Relaxed structures from a DFT study of P on Ag's site at the intrinsic stacking fault on (111) in Ag (Fm-3m)

They can include metastable forms, forms that only their symmetry keeps from distorting, and reference structures, such as a clean host or a free molecule. Many lattices were held, and may come from another functional. Learned potentials proposed many of the starting structures, and made any amorphous part.

A periodic cell with the fault and a point defect at one site (131 Ag and 1 P atoms), relaxed in r2SCAN:
132
Lattice="8.7106 -5.0291 0 0 10.0582 0 0 0 26.1051" pbc="T T T"
Ag 5.808 -3.353 2.36
Ag 1.452 -0.838 2.356
Ag 4.356 -0.839 2.361
Ag 7.26 -0.839 2.36
Ag 0 1.676 2.356
Ag 2.904 1.676 2.356
Ag 5.806 1.676 2.36
Ag 1.452 4.192 2.361
Ag 4.355 4.191 2.36
Ag 7.258 4.19 2.361
Ag 0 6.706 2.36
Ag 2.904 6.706 2.36
Ag 7.261 -4.192 4.734
Ag 2.903 -1.675 4.734
Ag 5.811 -1.679 4.736
Ag 1.452 0.838 4.731
Ag 4.354 0.837 4.734
Ag 7.259 0.838 4.729
Ag 0.002 3.352 4.734
Ag 2.902 3.352 4.734
Ag 5.803 3.351 4.736
Ag 1.452 5.872 4.736
Ag 4.355 5.867 4.729
Ag 0 8.384 4.734
Ag 4.36 -2.518 7.1
Ag 7.266 -2.519 7.113
Ag 0.001 0 7.112
Ag 2.903 0 7.112
Ag 5.812 -0.002 7.1
Ag 1.452 2.514 7.112
Ag 4.348 2.51 7.113
Ag 7.255 2.511 7.1
Ag -0.001 5.034 7.1
Ag 2.904 5.034 7.1
Ag 5.802 5.027 7.1
Ag 1.452 7.552 7.113
Ag 1.452 -0.83 9.492
Ag 4.369 -0.846 9.467
Ag 7.268 -0.841 9.474
Ag 0.007 1.672 9.492
Ag 2.896 1.672 9.492
Ag 5.8 1.669 9.474
Ag 8.708 1.686 9.474
Ag 1.452 4.207 9.467
Ag 4.346 4.188 9.474
Ag 7.245 4.183 9.467
Ag 2.906 6.715 9.474
Ag 5.814 6.698 9.474
Ag 7.259 0.838 11.85
Ag 4.355 5.867 11.85
Ag 7.267 -4.194 11.852
Ag 2.902 -1.668 11.852
Ag 5.81 -1.678 11.85
P 1.452 0.838 11.856
Ag 4.348 0.835 11.852
Ag 0.006 3.347 11.852
Ag 2.897 3.347 11.852
Ag 5.805 3.351 11.85
Ag 1.452 5.87 11.85
Ag 0.001 8.39 11.852
Ag 5.812 -3.356 14.23
Ag 1.452 -0.831 14.218
Ag 4.368 -0.845 14.238
Ag 7.265 -0.841 14.23
Ag 0.006 1.673 14.218
Ag 2.897 1.673 14.218
Ag 5.802 1.673 14.23
Ag 1.452 4.205 14.238
Ag 4.35 4.189 14.23
Ag 7.246 4.184 14.238
Ag -0.001 6.711 14.23
Ag 2.904 6.712 14.23
Ag 7.263 -4.19 16.598
Ag 2.901 -1.673 16.598
Ag 5.809 -1.677 16.61
Ag 1.452 0.838 16.599
Ag 4.352 0.839 16.598
Ag 7.259 0.838 16.607
Ag 0.001 3.349 16.598
Ag 2.902 3.349 16.598
Ag 5.806 3.352 16.61
Ag 1.452 5.869 16.61
Ag 4.355 5.867 16.607
Ag 0.002 8.385 16.598
Ag 7.26 -2.515 18.974
Ag 0.001 0.001 18.977
Ag 2.903 0.001 18.977
Ag 5.805 0.003 18.975
Ag 8.71 -0.003 18.975
Ag 1.452 2.513 18.977
Ag 4.354 2.514 18.974
Ag 7.262 2.515 18.975
Ag 2.905 5.026 18.975
Ag 5.809 5.032 18.975
Ag 1.452 7.545 18.974
Ag 4.352 7.544 18.975
Ag 5.807 -3.352 21.346
Ag 4.355 -0.838 21.349
Ag 7.258 -0.838 21.346
Ag 5.807 1.677 21.346
Ag 1.452 4.19 21.349
Ag 4.356 4.191 21.346
Ag 7.259 4.191 21.349
Ag 0 6.705 21.346
Ag 2.903 6.705 21.346
Ag 1.452 -0.838 21.353
Ag 0 1.677 21.353
Ag 2.904 1.677 21.353
Ag 7.258 -4.191 23.721
Ag 2.904 -1.677 23.721
Ag 5.807 -1.676 23.72
Ag 1.452 0.838 23.723
Ag 4.356 0.838 23.721
Ag 7.259 0.838 23.719
Ag -0.001 3.354 23.721
Ag 2.904 3.354 23.721
Ag 5.807 3.353 23.72
Ag 1.452 5.867 23.72
Ag 4.355 5.867 23.719
Ag 0 8.381 23.721
Ag 4.355 -2.514 26.093
Ag 7.258 -2.514 26.092
Ag 0 0 26.092
Ag 2.904 0 26.092
Ag 5.807 0 26.093
Ag 1.452 2.515 26.092
Ag 4.356 2.515 26.092
Ag 7.259 2.515 26.093
Ag 0 5.029 26.093
Ag 2.903 5.029 26.093
Ag 5.807 5.029 26.093
Ag 1.452 7.543 26.092

A periodic cell with the fault and a point defect at one site (131 Ag and 1 P atoms), relaxed in r2SCAN:
132
Lattice="8.7106 -5.0291 0 0 10.0582 0 0 0 26.1051" pbc="T T T"
Ag 5.807 -3.353 2.36
Ag 1.452 -0.837 2.361
Ag 4.355 -0.837 2.361
Ag 7.261 -0.84 2.366
Ag 0.001 1.676 2.361
Ag 2.904 1.676 2.355
Ag 5.806 1.676 2.361
Ag 1.453 4.191 2.361
Ag 4.354 4.191 2.361
Ag 7.256 4.189 2.366
Ag 0 6.705 2.36
Ag 2.904 6.708 2.366
Ag 2.904 -1.669 4.74
Ag 5.811 -1.68 4.731
Ag 1.453 0.839 4.735
Ag 4.354 0.839 4.735
Ag 7.264 0.837 4.731
Ag 0.006 3.349 4.74
Ag 5.801 3.349 4.74
Ag 8.707 3.349 4.731
Ag 2.904 3.352 4.735
Ag 1.45 5.872 4.731
Ag 4.357 5.872 4.731
Ag 7.254 5.866 4.731
Ag 4.357 -2.505 7.105
Ag 7.266 -2.521 7.105
Ag 2.904 0.008 7.114
Ag 5.821 -0.008 7.092
Ag 1.459 2.51 7.114
Ag 4.348 2.51 7.114
Ag 7.252 2.508 7.105
Ag 0.009 5.026 7.105
Ag 2.904 5.045 7.092
Ag 5.798 5.026 7.105
Ag 8.697 5.021 7.092
Ag 1.45 7.553 7.105
Ag 5.807 -3.353 9.475
Ag 1.457 -0.828 9.476
Ag 4.35 -0.828 9.476
Ag 7.259 -0.838 9.475
Ag 0.011 1.676 9.476
P 2.904 1.676 9.479
Ag 5.796 1.676 9.476
Ag 1.457 4.181 9.476
Ag 4.35 4.181 9.476
Ag 7.259 4.191 9.475
Ag 0 6.705 9.475
Ag 2.904 6.706 9.475
Ag 7.265 -4.186 11.849
Ag 5.8 -1.673 11.849
Ag 1.458 0.842 11.842
Ag 4.349 0.842 11.842
Ag 7.252 0.843 11.849
Ag 2.904 3.345 11.842
Ag 1.451 5.859 11.849
Ag 4.356 5.859 11.849
Ag 0.007 8.385 11.849
Ag 8.697 -1.668 11.862
Ag 5.821 3.361 11.862
Ag 2.904 8.366 11.862
Ag 5.807 -3.353 14.228
Ag 1.452 -0.835 14.223
Ag 4.355 -0.835 14.223
Ag 7.256 -0.836 14.234
Ag 0.003 1.675 14.223
Ag 2.904 1.676 14.226
Ag 5.804 1.675 14.223
Ag 1.454 4.189 14.223
Ag 4.353 4.189 14.223
Ag 7.262 4.193 14.234
Ag 0 6.705 14.228
Ag 2.904 6.702 14.234
Ag 7.261 -4.189 16.603
Ag 2.904 -1.675 16.601
Ag 5.804 -1.676 16.603
Ag 1.452 0.838 16.605
Ag 4.355 0.838 16.605
Ag 7.257 0.84 16.603
Ag 0.001 3.352 16.601
Ag 2.904 3.352 16.605
Ag 5.806 3.352 16.601
Ag 1.451 5.865 16.603
Ag 4.356 5.865 16.603
Ag 0.003 8.382 16.603
Ag 4.355 -2.515 18.974
Ag 7.259 -2.514 18.974
Ag 0.001 0 18.977
Ag 2.904 -0.001 18.98
Ag 5.806 0 18.977
Ag 1.451 2.515 18.98
Ag 4.356 2.515 18.98
Ag 7.259 2.515 18.974
Ag -0.001 5.029 18.974
Ag 2.904 5.028 18.977
Ag 5.808 5.029 18.974
Ag 1.452 7.543 18.974
Ag 5.807 -3.353 21.346
Ag 1.451 -0.839 21.35
Ag 4.356 -0.839 21.35
Ag 7.259 -0.838 21.349
Ag -0.001 1.676 21.35
Ag 5.808 1.676 21.35
Ag 1.451 4.192 21.35
Ag 4.356 4.192 21.35
Ag 7.259 4.191 21.349
Ag 0 6.705 21.346
Ag 2.904 6.705 21.349
Ag 2.904 1.676 21.351
Ag 7.259 -4.19 23.721
Ag 5.807 -1.677 23.721
Ag 8.71 -1.676 23.721
Ag 1.451 0.838 23.72
Ag 4.356 0.838 23.72
Ag 7.259 0.839 23.721
Ag 2.904 3.353 23.72
Ag 5.808 3.353 23.721
Ag 1.451 5.867 23.721
Ag 4.356 5.867 23.721
Ag 0 8.382 23.721
Ag 2.904 8.381 23.721
Ag 4.355 -2.515 26.095
Ag 7.259 -2.514 26.095
Ag 0 0 26.094
Ag 2.904 -0.001 26.09
Ag 5.807 0 26.094
Ag 1.451 2.515 26.09
Ag 4.356 2.515 26.09
Ag 7.259 2.515 26.095
Ag 0 5.029 26.095
Ag 2.904 5.03 26.094
Ag 5.807 5.029 26.095
Ag 1.452 7.543 26.095

A periodic cell with the fault and a point defect at one site (131 Ag and 1 P atoms), relaxed in r2SCAN:
132
Lattice="8.7106 -5.0291 0 0 10.0582 0 0 0 26.1051" pbc="T T T"
Ag 5.813 -3.356 2.367
Ag 1.451 -0.838 2.363
Ag 4.36 -0.839 2.358
Ag 7.257 -0.834 2.358
Ag 0 1.675 2.363
Ag 2.898 1.673 2.367
Ag 5.804 1.673 2.358
Ag 1.453 4.195 2.358
Ag 4.351 4.19 2.358
Ag 7.26 4.191 2.363
Ag 0 6.712 2.367
Ag 2.907 6.702 2.358
Ag 7.265 -4.195 4.74
Ag 2.916 -1.684 4.72
Ag 5.815 -1.679 4.733
Ag 1.445 0.834 4.74
Ag 4.349 0.832 4.733
Ag 7.257 0.847 4.733
Ag 2.895 3.35 4.733
Ag 5.794 3.345 4.72
Ag 0 3.367 4.72
Ag 1.454 5.876 4.733
Ag 4.362 5.861 4.733
Ag 0 8.389 4.74
Ag 4.355 -2.515 7.103
Ag 7.264 -2.523 7.103
P 0 0 7.104
Ag 2.894 0 7.103
Ag 5.807 0 7.104
Ag 1.447 2.506 7.103
Ag 4.355 2.515 7.103
Ag 7.264 2.523 7.103
Ag 0 5.029 7.103
Ag 2.904 5.029 7.104
Ag 5.817 5.029 7.103
Ag 1.447 7.552 7.103
Ag 5.794 -3.345 9.486
Ag 1.445 -0.834 9.466
Ag 4.349 -0.832 9.474
Ag 7.257 -0.847 9.474
Ag 0 1.669 9.466
Ag 2.916 1.684 9.486
Ag 5.815 1.679 9.474
Ag 1.454 4.182 9.474
Ag 4.362 4.197 9.474
Ag 7.265 4.195 9.466
Ag 0 6.691 9.486
Ag 2.895 6.708 9.474
Ag 7.259 -4.191 11.847
Ag 2.899 -1.674 11.844
Ag 1.451 0.838 11.847
Ag 0 3.347 11.844
Ag 5.812 3.355 11.844
Ag 0 8.383 11.847
Ag 5.804 -1.673 11.851
Ag 4.36 0.839 11.851
Ag 7.257 0.834 11.851
Ag 2.906 3.356 11.851
Ag 1.453 5.863 11.851
Ag 4.351 5.868 11.851
Ag 5.808 -3.353 14.227
Ag 1.451 -0.838 14.23
Ag 4.353 -0.837 14.228
Ag 7.259 -0.84 14.228
Ag 0 1.676 14.23
Ag 2.902 1.676 14.227
Ag 5.809 1.678 14.228
Ag 1.451 4.189 14.228
Ag 4.357 4.192 14.228
Ag 7.259 4.191 14.23
Ag 0 6.707 14.227
Ag 2.902 6.707 14.228
Ag 7.259 -4.191 16.609
Ag 2.903 -1.676 16.606
Ag 5.807 -1.676 16.602
Ag 1.452 0.838 16.609
Ag 4.355 0.838 16.602
Ag 7.259 0.838 16.602
Ag 0 3.352 16.606
Ag 2.904 3.353 16.602
Ag 5.808 3.353 16.606
Ag 1.452 5.867 16.602
Ag 4.355 5.867 16.602
Ag 0 8.381 16.609
Ag 4.355 -2.515 18.977
Ag 7.258 -2.514 18.978
Ag 0 0 18.98
Ag 2.904 0 18.978
Ag 5.807 0 18.974
Ag 1.452 2.515 18.978
Ag 4.355 2.515 18.977
Ag 7.259 2.514 18.978
Ag 0 5.029 18.977
Ag 2.904 5.029 18.974
Ag 5.806 5.029 18.978
Ag 1.452 7.543 18.978
Ag 5.806 -3.352 21.349
Ag 1.452 -0.839 21.349
Ag 4.355 -0.838 21.35
Ag 7.258 -0.838 21.35
Ag 0 1.677 21.349
Ag 2.904 1.677 21.349
Ag 5.807 1.676 21.35
Ag 1.452 4.191 21.35
Ag 4.355 4.191 21.35
Ag 7.258 4.191 21.349
Ag 0 6.705 21.349
Ag 2.903 6.705 21.35
Ag 7.258 -4.19 23.718
Ag 2.904 -1.677 23.722
Ag 5.807 -1.676 23.723
Ag 1.453 0.839 23.718
Ag 4.356 0.838 23.723
Ag 7.259 0.838 23.723
Ag 0 3.353 23.722
Ag 2.904 3.353 23.723
Ag 5.807 3.353 23.722
Ag 1.452 5.867 23.723
Ag 4.355 5.867 23.723
Ag 0 8.381 23.718
Ag 4.357 -2.516 26.099
Ag 7.26 -2.515 26.094
Ag 0 0 26.088
Ag 2.903 0 26.094
Ag 5.807 0 26.093
Ag 1.451 2.514 26.094
Ag 4.353 2.513 26.099
Ag 7.259 2.515 26.094
Ag 0 5.032 26.099
Ag 2.904 5.029 26.093
Ag 5.808 5.029 26.094
Ag 1.452 7.544 26.094

A periodic cell with the fault and a point defect at one site (131 Ag and 1 P atoms), relaxed in r2SCAN:
132
Lattice="8.7106 -5.0291 0 0 10.0582 0 0 0 26.1051" pbc="T T T"
Ag 5.807 -3.353 2.359
Ag 1.457 -0.829 2.359
Ag 4.35 -0.829 2.359
Ag 7.259 -0.838 2.359
Ag 0.011 1.676 2.359
P 2.904 1.676 2.359
Ag 5.796 1.676 2.359
Ag 1.457 4.182 2.359
Ag 4.35 4.182 2.359
Ag 7.259 4.191 2.359
Ag 0 6.705 2.359
Ag 2.904 6.706 2.359
Ag 7.266 -4.185 4.729
Ag 5.798 -1.674 4.729
Ag 8.697 -1.668 4.742
Ag 1.459 0.842 4.721
Ag 4.349 0.842 4.721
Ag 7.252 0.844 4.729
Ag 2.904 3.345 4.721
Ag 5.821 3.361 4.742
Ag 1.45 5.858 4.729
Ag 4.357 5.858 4.729
Ag 0.009 8.385 4.729
Ag 2.904 8.366 4.742
Ag 7.254 -2.513 7.104
Ag 0.006 0.003 7.095
Ag 2.904 0.001 7.099
Ag 5.801 0.003 7.095
Ag 8.707 0.003 7.104
Ag 1.453 2.514 7.099
Ag 4.354 2.514 7.099
Ag 7.264 2.516 7.104
Ag 2.904 5.022 7.095
Ag 5.81 5.033 7.104
Ag 1.45 7.539 7.104
Ag 4.357 7.539 7.104
Ag 5.807 -3.353 9.474
Ag 1.453 -0.838 9.473
Ag 4.354 -0.838 9.473
Ag 7.256 -0.837 9.469
Ag 0.001 1.677 9.473
Ag 2.904 1.676 9.479
Ag 5.806 1.677 9.473
Ag 1.452 4.19 9.473
Ag 4.356 4.19 9.473
Ag 7.261 4.192 9.469
Ag 0 6.705 9.474
Ag 2.904 6.703 9.469
Ag 7.259 -4.191 11.848
Ag 5.807 -1.676 11.848
Ag 7.259 0.838 11.848
Ag 1.452 5.867 11.848
Ag 4.355 5.867 11.848
Ag 0 8.382 11.848
Ag 2.904 -1.677 11.85
Ag 1.451 0.838 11.853
Ag 4.356 0.838 11.853
Ag -0.001 3.353 11.85
Ag 2.904 3.354 11.853
Ag 5.808 3.353 11.85
Ag 5.807 -3.353 14.228
Ag 1.452 -0.839 14.231
Ag 4.355 -0.839 14.231
Ag 7.258 -0.838 14.23
Ag -0.001 1.677 14.231
Ag 2.904 1.676 14.231
Ag 5.808 1.677 14.231
Ag 1.451 4.191 14.231
Ag 4.356 4.191 14.231
Ag 7.26 4.191 14.23
Ag 0 6.705 14.228
Ag 2.904 6.705 14.23
Ag 7.259 -4.19 16.607
Ag 5.806 -1.677 16.607
Ag 8.71 -1.676 16.606
Ag 1.451 0.838 16.605
Ag 4.356 0.838 16.605
Ag 7.259 0.839 16.607
Ag 2.904 3.353 16.605
Ag 5.808 3.353 16.606
Ag 1.451 5.867 16.607
Ag 4.356 5.867 16.607
Ag 0.001 8.382 16.607
Ag 2.904 8.381 16.606
Ag 4.355 -2.515 18.981
Ag 7.259 -2.514 18.981
Ag 0 0 18.979
Ag 2.904 -0.001 18.975
Ag 5.807 0 18.979
Ag 1.451 2.515 18.975
Ag 4.356 2.515 18.975
Ag 7.259 2.515 18.981
Ag 0 5.029 18.981
Ag 2.904 5.029 18.979
Ag 5.807 5.029 18.981
Ag 1.452 7.543 18.981
Ag 2.904 1.676 21.345
Ag 5.807 -3.353 21.35
Ag 1.452 -0.837 21.352
Ag 4.355 -0.837 21.352
Ag 7.261 -0.839 21.356
Ag 0.001 1.676 21.352
Ag 5.806 1.676 21.352
Ag 1.453 4.191 21.352
Ag 4.355 4.191 21.352
Ag 7.257 4.19 21.356
Ag 0 6.705 21.35
Ag 2.904 6.708 21.356
Ag 2.904 -1.67 23.729
Ag 5.81 -1.68 23.72
Ag 1.453 0.839 23.725
Ag 4.355 0.839 23.725
Ag 7.264 0.837 23.72
Ag 0.006 3.349 23.729
Ag 5.801 3.349 23.729
Ag 8.707 3.349 23.72
Ag 2.904 3.352 23.725
Ag 1.45 5.872 23.72
Ag 4.357 5.872 23.72
Ag 7.254 5.866 23.72
Ag 4.357 -2.505 26.094
Ag 7.266 -2.521 26.094
Ag 2.904 0.008 26.102
Ag 5.821 -0.008 26.081
Ag 1.459 2.511 26.102
Ag 4.348 2.511 26.102
Ag 7.252 2.508 26.094
Ag 0.009 5.026 26.094
Ag 2.904 5.045 26.081
Ag 5.798 5.026 26.094
Ag 8.697 5.021 26.081
Ag 1.45 7.553 26.094

A periodic cell with the fault and a point defect at one site (131 Ag and 1 P atoms), relaxed in r2SCAN:
132
Lattice="8.7106 -5.0291 0 0 10.0582 0 0 0 26.1051" pbc="T T T"
Ag 1.445 -0.834 2.349
Ag 0 1.668 2.349
Ag 7.266 4.195 2.349
Ag 5.793 -3.345 2.371
Ag 4.348 -0.832 2.357
Ag 7.257 -0.848 2.357
Ag 2.918 1.685 2.371
Ag 5.816 1.679 2.357
Ag 1.454 4.181 2.357
Ag 4.363 4.197 2.357
Ag 0 6.689 2.371
Ag 2.894 6.708 2.357
Ag 7.26 -4.191 4.727
Ag 2.898 -1.673 4.722
Ag 5.804 -1.673 4.731
Ag 1.451 0.838 4.727
Ag 4.36 0.839 4.731
Ag 7.257 0.833 4.731
Ag 0 3.346 4.722
Ag 2.907 3.356 4.731
Ag 5.813 3.356 4.722
Ag 1.453 5.863 4.731
Ag 4.351 5.868 4.731
Ag 0 8.383 4.727
Ag 4.353 -2.513 7.096
Ag 7.259 -2.515 7.1
Ag 0 0 7.107
Ag 2.903 0.001 7.1
Ag 5.807 0 7.102
Ag 1.452 2.514 7.1
Ag 4.358 2.516 7.096
Ag 7.26 2.515 7.1
Ag 0 5.026 7.096
Ag 2.904 5.029 7.102
Ag 5.808 5.03 7.1
Ag 1.451 7.544 7.1
Ag 5.807 -3.353 9.473
Ag 1.453 -0.839 9.478
Ag 4.355 -0.838 9.472
Ag 7.259 -0.838 9.472
Ag 0 1.678 9.478
Ag 2.904 1.676 9.473
Ag 5.807 1.676 9.472
Ag 1.452 4.191 9.472
Ag 4.355 4.191 9.472
Ag 7.258 4.19 9.478
Ag 0 6.705 9.473
Ag 2.904 6.705 9.472
Ag 5.807 -1.676 11.849
Ag 4.355 0.838 11.849
Ag 7.259 0.838 11.849
Ag 2.903 3.353 11.849
Ag 1.452 5.867 11.849
Ag 4.355 5.867 11.849
Ag 7.258 -4.19 11.851
Ag 2.904 -1.677 11.851
Ag 1.453 0.839 11.851
Ag 0 3.353 11.851
Ag 5.806 3.352 11.851
Ag 0 8.381 11.851
Ag 5.806 -3.352 14.23
Ag 1.453 -0.839 14.229
Ag 4.355 -0.838 14.231
Ag 7.259 -0.838 14.231
Ag 0 1.677 14.229
Ag 2.904 1.677 14.23
Ag 5.807 1.676 14.231
Ag 1.452 4.191 14.231
Ag 4.355 4.191 14.231
Ag 7.258 4.19 14.229
Ag 0 6.705 14.23
Ag 2.903 6.705 14.231
Ag 7.258 -4.19 16.603
Ag 2.904 -1.676 16.607
Ag 5.807 -1.676 16.609
Ag 1.453 0.839 16.603
Ag 4.355 0.838 16.609
Ag 7.259 0.838 16.609
Ag 0 3.353 16.607
Ag 2.904 3.353 16.609
Ag 5.807 3.353 16.607
Ag 1.452 5.867 16.609
Ag 4.355 5.867 16.609
Ag 0 8.38 16.603
Ag 4.358 -2.516 18.984
Ag 7.26 -2.515 18.98
Ag 0 0 18.973
Ag 2.903 -0.001 18.98
Ag 5.807 0 18.979
Ag 1.451 2.514 18.98
Ag 4.353 2.513 18.984
Ag 7.259 2.515 18.98
Ag 0 5.032 18.984
Ag 2.904 5.029 18.979
Ag 5.808 5.029 18.98
Ag 1.452 7.545 18.98
Ag 4.36 -0.839 21.349
Ag 7.257 -0.833 21.349
Ag 5.804 1.673 21.349
Ag 1.453 4.196 21.349
Ag 4.351 4.19 21.349
Ag 2.907 6.702 21.349
Ag 5.813 -3.356 21.358
Ag 1.451 -0.838 21.354
Ag 0 1.675 21.354
Ag 2.898 1.673 21.358
Ag 7.26 4.191 21.354
Ag 0 6.712 21.358
Ag 7.266 -4.195 23.731
Ag 2.918 -1.685 23.71
Ag 5.816 -1.679 23.723
Ag 1.445 0.834 23.731
Ag 4.348 0.832 23.723
Ag 7.257 0.848 23.723
Ag 2.894 3.35 23.723
Ag 5.793 3.345 23.71
Ag 0 3.369 23.71
Ag 1.454 5.877 23.723
Ag 4.363 5.861 23.723
Ag 0 8.39 23.731
Ag 4.355 -2.515 26.093
Ag 7.264 -2.524 26.093
P 0 0 26.093
Ag 2.893 0 26.093
Ag 5.807 0 26.093
Ag 1.446 2.505 26.093
Ag 4.355 2.515 26.093
Ag 7.264 2.524 26.093
Ag 0 5.029 26.093
Ag 2.904 5.029 26.093
Ag 5.818 5.029 26.093
Ag 1.446 7.553 26.093
